Relaxed surfaces of KTe27Sc24 (P-62m)

Miller indices refer to the conventional cell with roughly a = 7.2 Å, c = 32.2 Å. A slab's termination, or an adsorbate's site, needn't be the most stable one. Unless it was free, the lattice is the bulk crystal's, which may come from another functional.

A (0001) slab (1 K, 24 Sc and 27 Te atoms), relaxed in r2SCAN+rVV10 with the first 36 atoms held:
52
Lattice="7.1794 0 0 -3.5897 6.2175 0 0 0 45.3153" pbc="T T F"
Te 3.59 2.073 13.648
Te 0 4.145 13.648
Te 0 0 13.655
Sc 4.784 0 15.346
Sc 1.198 2.075 15.346
Sc -2.392 4.143 15.346
Te 2.392 0 17.071
Te -1.196 2.072 17.071
Te 2.394 4.146 17.071
Sc 4.785 0 18.771
Sc 1.197 2.073 18.771
Sc -2.393 4.144 18.771
Te 0 0 20.482
Te 3.59 2.073 20.483
Te 0 4.145 20.483
Sc 4.786 0 22.184
Sc 1.196 2.072 22.184
Sc -2.393 4.145 22.184
Te 2.393 0 23.902
Te -1.197 2.073 23.902
Te 2.393 4.145 23.902
Sc 4.786 0 25.619
Sc 1.196 2.072 25.619
Sc -2.393 4.145 25.619
Te 0 0 27.321
Te 3.59 2.073 27.32
Te 0 4.145 27.32
Sc 4.785 0 29.032
Sc 1.197 2.073 29.032
Sc -2.393 4.144 29.032
Te 2.392 0 30.732
Te -1.196 2.072 30.732
Te 2.394 4.146 30.732
Sc 4.784 0 32.457
Sc 1.198 2.075 32.457
Sc -2.392 4.143 32.457
K 0 0 8.1
Te 2.447 0 10.272
Te -1.223 2.119 10.272
Te 2.366 4.099 10.272
Sc 4.812 0 11.855
Sc 1.184 2.05 11.855
Sc -2.406 4.167 11.855
Te 0 0 34.158
Te 3.59 2.073 34.16
Te 0 4.145 34.16
Sc 4.787 0 36.063
Sc 1.196 2.072 36.063
Sc -2.393 4.145 36.063
Te 2.393 0 37.558
Te -1.197 2.073 37.558
Te 2.393 4.145 37.558
